Relaxed structures: R-3m CuInO2(01-12) on Pn-3m Cu2O(111)

3 cells of CuInO2(01-12) on 2 of Cu2O(111), with [01-1-1] along [10-1]; the film is strained by +4.9% and −1.6% in the plane and −1.0% along its normal. The learned potential PET-MAD placed the film on the substrate, for up to three pairs of terminations. DFT then relaxed up to 6 Å on each side of the interface, with the rest of the substrate held and the rest of the film rigid, and the same atoms of each slab alone.

The interface (99 Cu, 27 In and 90 O atoms), relaxed in r2SCAN+rVV10:
216
Lattice="5.996 0 0 0 10.3853 0 0 0 57.6" pbc="T T F"
O 2.999 1.243 6.547
O 0.001 6.436 6.547
Cu 1.519 0.443 7.202
Cu 4.487 0.474 7.218
Cu 2.973 2.923 7.214
Cu 4.517 5.636 7.202
Cu 1.489 5.667 7.218
Cu 5.971 8.116 7.214
Cu 0.066 2.376 7.431
Cu 3.064 7.569 7.431
O 2.997 4.707 7.704
O 5.995 9.9 7.704
O 5.98 3.453 8.993
O 2.982 8.646 8.993
Cu 3.002 4.97 9.543
Cu 0.004 10.162 9.543
Cu 5.988 5.177 9.571
Cu 2.99 10.37 9.571
Cu 1.473 2.617 9.665
Cu 4.5 2.603 9.658
Cu 1.502 7.796 9.658
Cu 4.471 7.809 9.665
O 2.985 1.713 10.179
O 5.983 6.906 10.179
O 0 0 11.377
O 2.998 5.193 11.377
Cu 0 1.731 11.989
Cu 2.998 1.731 11.989
Cu 1.499 4.327 11.989
Cu 4.497 4.327 11.989
Cu 0 6.923 11.989
Cu 2.998 6.923 11.989
Cu 1.499 9.52 11.989
Cu 4.497 9.52 11.989
O 0 3.462 12.601
O 2.998 8.654 12.601
O 2.998 1.731 13.825
O 0 6.923 13.825
Cu 1.499 0.865 14.437
Cu 4.497 0.865 14.437
Cu 0 3.462 14.437
Cu 2.998 3.462 14.437
Cu 1.499 6.058 14.437
Cu 4.497 6.058 14.437
Cu 0 8.654 14.437
Cu 2.998 8.654 14.437
O 0 0 15.049
O 2.998 5.193 15.049
O 0 3.462 16.273
O 2.998 8.654 16.273
Cu 0 0 16.885
Cu 2.998 0 16.885
Cu 1.499 2.596 16.885
Cu 4.497 2.596 16.885
Cu 0 5.193 16.885
Cu 2.998 5.193 16.885
Cu 1.499 7.789 16.885
Cu 4.497 7.789 16.885
O 2.998 1.731 17.497
O 0 6.923 17.497
O 0 0 18.721
O 2.998 5.193 18.721
Cu 0 1.731 19.333
Cu 2.998 1.731 19.333
Cu 1.499 4.327 19.333
Cu 4.497 4.327 19.333
Cu 0 6.923 19.333
Cu 2.998 6.923 19.333
Cu 1.499 9.52 19.333
Cu 4.497 9.52 19.333
O 0 3.462 19.945
O 2.998 8.654 19.945
O 2.998 1.731 21.168
O 0 6.923 21.168
Cu 1.499 0.865 21.78
Cu 4.497 0.865 21.78
Cu 0 3.462 21.78
Cu 2.998 3.462 21.78
Cu 1.499 6.058 21.78
Cu 4.497 6.058 21.78
Cu 0 8.654 21.78
Cu 2.998 8.654 21.78
O 5.992 0.001 22.322
O 3.002 5.193 22.373
O 5.897 3.455 23.603
O 3.115 8.671 23.605
Cu 0.117 10.292 24.127
Cu 3.079 0.054 24.209
Cu 4.368 2.61 24.237
Cu 2.877 5.155 24.2
Cu 1.602 7.741 24.193
Cu 4.621 7.769 24.217
Cu 1.424 2.598 24.262
Cu 5.974 5.183 24.275
O 0.101 6.907 24.943
O 2.913 1.738 24.984
O 0.382 10.249 25.922
O 2.649 5.153 26.015
Cu 5.826 1.618 26.197
Cu 2.021 9.44 26.349
Cu 1.094 4.204 26.515
Cu 3.166 6.869 26.451
Cu 4.883 9.403 26.489
Cu 4.089 4.181 26.559
Cu 0.616 7.323 26.7
Cu 2.312 1.586 26.798
O 5.54 3.214 27.059
O 3.449 8.563 27.112
O 1.361 1.134 28.472
O 1.103 7.899 28.456
O 1.256 4.619 28.679
In 0.003 9.71 29.015
Cu 3.052 1.083 29.15
In 0.103 2.839 29.099
Cu 2.896 7.883 29.113
Cu 2.97 4.63 29.231
In 5.956 6.221 29.183
O 4.816 1.072 29.614
O 4.72 4.521 29.709
O 4.671 7.953 29.693
O 0.447 9.703 31.127
O 0.441 2.784 31.227
O 0.414 6.265 31.27
Cu 2.188 9.706 31.689
In 5.199 1.051 31.761
Cu 2.179 2.775 31.776
In 5.162 4.515 31.8
Cu 2.168 6.272 31.765
In 5.15 7.992 31.776
O 3.913 2.769 32.332
O 3.892 6.25 32.349
O 3.908 9.732 32.321
O 5.568 1.055 33.888
O 5.568 4.517 33.888
O 5.568 7.979 33.888
Cu 1.304 1.067 34.452
In 4.303 2.792 34.452
Cu 1.304 4.528 34.452
In 4.303 6.253 34.452
Cu 1.304 7.99 34.452
In 4.303 9.715 34.452
O 3.036 1.067 35.017
O 3.036 4.529 35.017
O 3.036 7.991 35.017
O 4.688 2.786 36.575
O 4.688 6.248 36.575
O 4.688 9.709 36.575
In 3.423 1.061 37.139
Cu 0.424 2.797 37.139
In 3.423 4.523 37.139
Cu 0.424 6.259 37.139
In 3.423 7.984 37.139
Cu 0.424 9.721 37.139
O 2.156 2.798 37.704
O 2.156 6.26 37.704
O 2.156 9.722 37.704
O 3.809 1.055 39.263
O 3.809 4.517 39.263
O 3.809 7.979 39.263
Cu 5.541 1.067 39.826
In 2.544 2.792 39.826
Cu 5.541 4.528 39.826
In 2.544 6.253 39.826
Cu 5.541 7.99 39.826
In 2.544 9.715 39.826
O 1.277 1.067 40.391
O 1.277 4.529 40.391
O 1.277 7.991 40.391
O 2.929 2.786 41.95
O 2.929 6.248 41.95
O 2.929 9.709 41.95
In 1.664 1.061 42.514
Cu 4.661 2.797 42.514
In 1.664 4.523 42.514
Cu 4.661 6.259 42.514
In 1.664 7.984 42.514
Cu 4.661 9.721 42.514
O 0.397 2.798 43.079
O 0.397 6.26 43.079
O 0.397 9.722 43.079
O 2.05 1.055 44.637
O 2.05 4.517 44.637
O 2.05 7.979 44.637
Cu 3.782 1.067 45.201
In 0.785 2.792 45.201
Cu 3.782 4.528 45.201
In 0.785 6.253 45.201
Cu 3.782 7.99 45.201
In 0.785 9.715 45.201
O 5.514 1.067 45.766
O 5.514 4.529 45.766
O 5.514 7.991 45.766
O 1.211 2.793 47.303
O 1.211 6.255 47.303
O 1.211 9.717 47.303
Cu 2.958 2.795 47.785
Cu 2.958 6.256 47.785
Cu 2.958 9.718 47.785
In 5.967 1.064 47.889
In 5.967 4.526 47.889
In 5.967 7.987 47.889
O 4.684 2.793 48.35
O 4.684 6.255 48.35
O 4.684 9.717 48.35
O 0.271 1.06 50.044
O 0.271 4.522 50.044
O 0.271 7.984 50.044
Cu 2.052 1.063 50.479
In 4.845 2.796 50.483
Cu 2.052 4.525 50.479
In 4.845 6.258 50.483
Cu 2.052 7.987 50.479
In 4.845 9.72 50.483
O 3.775 1.064 51.068
O 3.775 4.526 51.068
O 3.775 7.988 51.068

The strained slab of R-3m CuInO2(01-12) alone (27 Cu, 27 In and 54 O atoms), relaxed in r2SCAN+rVV10:
108
Lattice="5.996 0 0 0 10.3853 0 0 0 35.84" pbc="T T F"
O 1.346 1.061 6.681
O 1.346 4.523 6.681
O 1.346 7.984 6.681
Cu 3.069 1.061 7.266
In 0.277 2.792 7.269
Cu 3.069 4.523 7.266
In 0.277 6.253 7.269
Cu 3.069 7.984 7.266
In 0.277 9.715 7.27
O 4.849 1.061 7.695
O 4.849 4.522 7.695
O 4.849 7.984 7.695
O 0.431 2.791 9.391
O 0.431 6.253 9.392
O 0.431 9.715 9.392
In 5.147 1.06 9.86
In 5.147 4.522 9.86
In 5.147 7.984 9.859
Cu 2.159 2.791 9.951
Cu 2.159 6.253 9.951
Cu 2.159 9.714 9.951
O 3.907 2.791 10.435
O 3.907 6.253 10.435
O 3.907 9.715 10.435
O 5.589 1.057 11.981
O 5.589 4.519 11.981
O 5.589 7.981 11.981
Cu 1.325 1.069 12.545
In 4.324 2.794 12.545
Cu 1.325 4.53 12.545
In 4.324 6.256 12.545
Cu 1.325 7.992 12.545
In 4.324 9.717 12.545
O 3.057 1.069 13.11
O 3.057 4.531 13.11
O 3.057 7.993 13.11
O 4.709 2.788 14.668
O 4.709 6.25 14.668
O 4.709 9.711 14.668
In 3.445 1.063 15.232
Cu 0.445 2.8 15.232
In 3.445 4.525 15.232
Cu 0.445 6.261 15.232
In 3.445 7.987 15.232
Cu 0.445 9.723 15.232
O 2.177 2.8 15.797
O 2.177 6.262 15.797
O 2.177 9.724 15.797
O 3.83 1.057 17.356
O 3.83 4.519 17.356
O 3.83 7.981 17.356
Cu 5.562 1.069 17.919
In 2.565 2.794 17.919
Cu 5.562 4.53 17.919
In 2.565 6.256 17.919
Cu 5.562 7.992 17.919
In 2.565 9.717 17.919
O 1.298 1.069 18.485
O 1.298 4.531 18.485
O 1.298 7.993 18.485
O 2.95 2.788 20.043
O 2.95 6.25 20.043
O 2.95 9.711 20.043
In 1.686 1.063 20.607
Cu 4.682 2.8 20.607
In 1.686 4.525 20.607
Cu 4.682 6.261 20.607
In 1.686 7.987 20.607
Cu 4.682 9.723 20.607
O 0.419 2.8 21.172
O 0.419 6.262 21.172
O 0.419 9.724 21.172
O 2.071 1.057 22.73
O 2.071 4.519 22.73
O 2.071 7.981 22.73
Cu 3.803 1.069 23.294
In 0.806 2.794 23.294
Cu 3.803 4.53 23.294
In 0.806 6.256 23.294
Cu 3.803 7.992 23.294
In 0.806 9.717 23.294
O 5.535 1.069 23.859
O 5.535 4.531 23.859
O 5.535 7.993 23.859
O 1.232 2.795 25.396
O 1.232 6.257 25.396
O 1.232 9.719 25.396
Cu 2.979 2.797 25.878
Cu 2.979 6.258 25.878
Cu 2.979 9.72 25.878
In 5.988 1.066 25.982
In 5.988 4.528 25.982
In 5.988 7.99 25.982
O 4.705 2.796 26.443
O 4.705 6.257 26.443
O 4.705 9.719 26.443
O 0.292 1.062 28.137
O 0.292 4.524 28.137
O 0.292 7.986 28.137
Cu 2.073 1.065 28.572
In 4.866 2.798 28.576
Cu 2.073 4.527 28.572
In 4.866 6.26 28.576
Cu 2.073 7.989 28.572
In 4.866 9.722 28.576
O 3.796 1.066 29.161
O 3.796 4.528 29.161
O 3.796 7.99 29.161
